Relaxed point defects in CaSnN2 (R-3m)

Each is one defect in a periodic cell, named by the atoms that it adds and removes. Nearby atoms may have rearranged, and its site needn't be the most stable one. Unless it was free, the lattice is the bulk crystal's, which may come from another functional.

Al in place of one Sn atom (AlCa15N30Sn14, charge +1), loosely relaxed in HSE06:
60
Lattice="4.9503 -8.5742 0 -3.3002 -7.6215 5.4949 -8.2505 -0.9527 -5.4949" pbc="T T T"
Ca -3.294 -9.38 -5.309
N -6.649 -5.702 -3.956
N -5.016 -2.877 -3.974
N -5.018 -8.554 -3.919
N -1.644 -8.569 -3.88
N -3.337 -5.717 -3.931
N -8.292 -2.834 -3.868
Sn -3.445 -2.004 -2.867
Sn -8.286 -4.756 -2.762
Sn -5.015 -4.789 -2.772
Sn -1.673 -4.835 -2.754
Sn -4.994 -10.467 -2.727
Sn -1.708 -10.483 -2.722
Sn -6.647 -7.61 -2.733
Sn -3.328 -7.61 -2.698
Sn -0.005 -7.65 -2.727
N -8.277 -6.653 -1.578
N -4.971 -6.653 -1.557
N -6.603 -3.809 -1.558
N -3.287 -3.751 -1.58
N -4.989 -12.37 -1.548
N -6.649 -9.517 -1.548
N -3.333 -9.52 -1.533
N 0.032 -9.547 -1.544
N -1.671 -6.702 -1.546
Ca -1.51 -2.794 -0.09
Ca -4.974 -14.289 -0.021
Ca -3.325 -11.472 -0.043
Ca -6.646 -11.44 -0.028
Ca -0.012 -11.415 -0.001
Ca -8.307 -8.558 -0.026
Ca -4.938 -8.565 0.045
Ca -6.623 -5.722 -0.026
Ca -0.034 -5.724 -0.005
Ca 3.255 -5.676 -0.014
Ca -3.302 -5.64 -0.039
Ca -1.745 -8.559 0.057
Ca 1.544 -8.52 0.079
N -3.317 -13.409 1.517
N -0.04 -13.301 1.521
N 1.629 -10.451 1.525
N -3.346 -7.513 1.495
N -1.671 -4.701 1.524
N -4.945 -10.46 1.625
N -1.752 -10.473 1.591
N -6.575 -7.682 1.632
N -0.057 -7.641 1.574
Al -3.333 -9.983 2.569
Sn -4.888 -6.567 2.638
Sn -1.678 -12.432 2.727
Sn 1.645 -12.333 2.717
Sn -0.055 -9.533 2.73
Sn -1.731 -6.644 2.714
N -3.33 -11.626 3.845
N -1.605 -14.373 3.928
N 1.61 -14.217 3.915
N -0.043 -11.405 3.903
N -3.142 -8.951 4.054
N -1.817 -8.373 4.068
Ca -1.773 -10.406 5.406

Al in place of one Sn atom (AlCa15N30Sn14, atomic moments summing to 0.7 μB), loosely relaxed in HSE06:
60
Lattice="4.9503 -8.5742 0 -3.3002 -7.6215 5.4949 -8.2505 -0.9527 -5.4949" pbc="T T T"
N -4.957 -8.572 -3.939
N -1.658 -8.57 -3.938
N -6.607 -5.715 -3.949
N -3.301 -5.71 -3.943
N -8.257 -2.86 -3.941
N -4.954 -2.858 -3.934
Sn -3.295 -7.616 -2.751
Sn -8.252 -4.768 -2.756
Sn -4.948 -4.759 -2.756
Sn -4.952 -10.47 -2.749
Sn -1.645 -10.476 -2.746
Sn -6.6 -7.626 -2.749
Sn -0.002 -7.634 -2.745
N -4.941 -12.379 -1.563
N -6.595 -9.526 -1.558
N -3.29 -9.523 -1.556
N -8.242 -6.671 -1.571
N -4.94 -6.665 -1.568
N -1.627 -6.652 -1.557
N -6.592 -3.806 -1.555
N -0.004 -9.531 -1.54
N -3.275 -3.803 -1.548
Ca -8.241 -14.291 -0.005
Ca -4.948 -14.297 -0.013
Ca -6.592 -11.421 0.005
Ca -3.323 -11.422 0.018
Ca 0.003 -11.444 -0.011
Ca -8.257 -8.571 -0.004
Ca -4.94 -8.58 0.027
Ca -1.675 -8.566 0.014
Ca 1.653 -8.581 -0.011
Ca -6.599 -5.722 -0.009
Ca -3.291 -5.723 0.004
Ca 0.012 -5.719 -0.003
Ca -1.641 -2.828 -0.012
N 1.626 -10.485 1.548
N -0.014 -7.634 1.54
N -1.644 -4.762 1.536
N -3.298 -13.344 1.559
N -0.001 -13.347 1.553
N -4.925 -10.445 1.576
N -3.306 -7.675 1.576
N -6.613 -7.617 1.558
N -1.737 -10.479 1.652
Sn -1.611 -12.439 2.739
Sn 1.667 -12.389 2.737
Sn -4.94 -12.346 2.702
Sn -6.559 -9.519 2.748
Sn -4.924 -6.716 2.746
Sn -1.668 -6.709 2.741
Sn -0.034 -9.511 2.785
Al -3.356 -9.432 2.751
N -3.26 -11.328 3.83
N -1.637 -14.289 3.934
N 1.661 -14.286 3.927
N 0.014 -11.438 3.929
N -4.906 -8.593 3.92
N -1.686 -8.585 3.915
Ca -1.641 -10.452 5.471
Ca -3.298 -7.634 5.466

Al in place of one Sn atom (AlCa15N30Sn14, charge -1), relaxed in HSE06:
60
Lattice="4.9503 -8.5742 0 -3.3002 -7.6215 5.4949 -8.2505 -0.9527 -5.4949" pbc="T T T"
N -4.953 -8.572 -3.941
N -1.654 -8.573 -3.941
N -6.605 -5.714 -3.94
N -3.3 -5.708 -3.94
N -8.256 -2.859 -3.932
N -4.949 -2.857 -3.94
Sn -4.944 -4.757 -2.75
Sn -4.955 -10.478 -2.749
Sn -1.639 -10.478 -2.749
Sn -6.602 -7.624 -2.747
Sn -3.292 -7.614 -2.748
Sn -8.252 -4.767 -2.748
N -4.94 -12.382 -1.555
N -6.594 -9.524 -1.557
N -3.288 -9.523 -1.566
N 0.017 -9.526 -1.559
N -8.243 -6.672 -1.557
N -4.94 -6.667 -1.559
N -1.637 -6.661 -1.56
N -6.591 -3.808 -1.556
N -3.296 -3.81 -1.554
Ca -4.947 -14.288 -0.001
Ca -6.59 -11.422 0.008
Ca -3.295 -11.405 0.035
Ca -0.002 -11.425 0.01
Ca -8.253 -8.579 -0.01
Ca -4.927 -8.582 0.034
Ca -1.663 -8.582 0.035
Ca 1.66 -8.578 -0.013
Ca -6.595 -5.713 0.004
Ca -3.294 -5.721 0.009
Ca 0.002 -5.706 -0.012
Ca -1.632 -2.847 -0.034
N -3.304 -13.339 1.553
N -0.004 -13.336 1.558
N -4.909 -10.452 1.578
N -1.697 -10.452 1.577
N 1.641 -10.478 1.556
N -3.303 -7.671 1.578
N -6.607 -7.617 1.552
N 0.001 -7.617 1.551
N -1.656 -4.766 1.555
Sn 1.65 -12.385 2.742
Sn -4.922 -12.338 2.749
Sn -1.668 -12.344 2.745
Sn -6.548 -9.524 2.745
Al -3.31 -9.525 2.749
Sn -0.049 -9.527 2.744
Sn -4.924 -6.702 2.745
Sn -1.674 -6.711 2.744
Sn -3.293 -15.24 2.751
N -1.638 -14.288 3.933
N 1.661 -14.284 3.942
N -3.292 -11.373 3.912
N 0.015 -11.432 3.941
N -4.89 -8.603 3.909
N -1.681 -8.594 3.916
Ca 0.001 -13.336 5.488
Ca -1.666 -10.466 5.457
Ca -3.298 -7.643 5.459

Al in place of one Sn atom (AlCa15N30Sn14, charge +3), loosely relaxed in HSE06:
60
Lattice="4.9503 -8.5742 0 -3.3002 -7.6215 5.4949 -8.2505 -0.9527 -5.4949" pbc="T T T"
Ca -3.285 -9.391 -5.306
N -5.017 -2.876 -3.98
N -5.021 -8.57 -3.931
N -1.649 -8.561 -3.889
N -6.66 -5.737 -3.937
N -3.343 -5.719 -3.917
N -8.295 -2.834 -3.941
Sn -3.46 -2.003 -2.859
Sn -5.009 -4.803 -2.761
Sn -8.28 -4.729 -2.76
Sn -4.991 -10.454 -2.741
Sn -1.709 -10.472 -2.74
Sn -6.648 -7.619 -2.721
Sn -3.33 -7.611 -2.702
Sn -0.014 -7.636 -2.717
Sn -1.689 -4.815 -2.743
N -4.986 -12.375 -1.575
N -6.657 -9.52 -1.555
N 0.023 -9.535 -1.553
N -8.321 -6.676 -1.577
N -6.621 -3.816 -1.582
N -3.301 -3.76 -1.578
N -3.333 -9.523 -1.549
N -4.986 -6.664 -1.547
N -1.674 -6.679 -1.532
Ca -3.328 -11.475 -0.078
Ca -3.344 -5.665 -0.057
Ca -4.974 -14.276 0.01
Ca -6.632 -11.437 -0.024
Ca -0.034 -11.413 -0.018
Ca -4.947 -8.571 0.045
Ca -1.744 -8.566 0.047
Ca -8.266 -8.542 0.013
Ca -6.636 -5.708 -0.02
Ca -0.029 -5.711 -0.044
Ca 3.279 -5.717 0
Ca -1.632 -2.869 -0.001
Ca 1.509 -8.503 0.09
Ca 1.611 -2.941 0.055
N -0.036 -13.287 1.523
N 1.616 -10.447 1.52
N -1.684 -4.681 1.496
N -3.318 -13.366 1.56
N -4.953 -10.458 1.623
N -1.731 -10.485 1.565
N -6.57 -7.668 1.647
N -0.106 -7.625 1.611
N -3.337 -7.544 1.596
Al -3.323 -10.048 2.482
Sn -4.92 -6.523 2.628
Sn -1.712 -6.485 2.616
Sn -1.673 -12.405 2.732
Sn 1.624 -12.31 2.734
Sn -0.023 -9.555 2.715
N -2.952 -8.852 3.844
N -1.613 -14.345 3.934
N 1.636 -14.267 3.914
N -3.329 -11.473 3.883
N -0.038 -11.416 3.916
N -1.762 -8.578 4.155

Al in place of one Sn atom (AlCa15N30Sn14, charge +2, atomic moments summing to 0.7 μB), loosely relaxed in HSE06:
60
Lattice="4.9503 -8.5742 0 -3.3002 -7.6215 5.4949 -8.2505 -0.9527 -5.4949" pbc="T T T"
Ca -3.284 -9.38 -5.301
N -5.017 -2.878 -3.977
N -5.018 -8.56 -3.926
N -1.645 -8.563 -3.883
N -6.65 -5.717 -3.949
N -3.337 -5.714 -3.925
N -8.295 -2.837 -3.91
Sn -3.458 -2.007 -2.865
Sn -8.283 -4.753 -2.762
Sn -5.01 -4.796 -2.766
Sn -4.993 -10.464 -2.737
Sn -1.71 -10.481 -2.731
Sn -6.646 -7.615 -2.729
Sn -3.327 -7.606 -2.701
Sn -0.009 -7.643 -2.721
Sn -1.673 -4.815 -2.743
N -4.987 -12.375 -1.563
N -6.655 -9.522 -1.552
N -8.294 -6.663 -1.577
N -4.977 -6.66 -1.551
N -6.612 -3.812 -1.572
N -3.292 -3.754 -1.575
N -3.334 -9.523 -1.544
N 0.031 -9.544 -1.548
N -1.669 -6.69 -1.538
Ca -3.326 -11.475 -0.06
Ca -4.973 -14.281 -0.005
Ca -6.637 -11.441 -0.027
Ca -0.024 -11.416 -0.009
Ca -4.947 -8.572 0.036
Ca -1.742 -8.564 0.043
Ca -8.287 -8.549 -0.007
Ca -6.633 -5.714 -0.027
Ca -3.319 -5.663 -0.044
Ca -0.03 -5.723 -0.017
Ca 3.265 -5.695 -0.01
Ca -1.583 -2.857 -0.029
Ca 1.57 -2.858 -0.025
Ca 1.527 -8.512 0.088
N -3.316 -13.386 1.538
N -0.04 -13.291 1.519
N 1.625 -10.452 1.521
N -1.682 -4.711 1.52
N -4.951 -10.452 1.629
N -1.74 -10.473 1.574
N -6.57 -7.675 1.642
N -3.351 -7.561 1.557
N -0.076 -7.634 1.585
Al -3.323 -9.966 2.503
Sn -4.912 -6.531 2.62
Sn -1.686 -12.407 2.734
Sn 1.637 -12.327 2.725
Sn -0.043 -9.538 2.723
Sn -1.718 -6.597 2.691
N -1.607 -14.364 3.93
N 1.615 -14.254 3.912
N -3.327 -11.547 3.872
N -0.041 -11.408 3.906
N -3.068 -8.883 3.954
N -1.771 -8.439 4.104
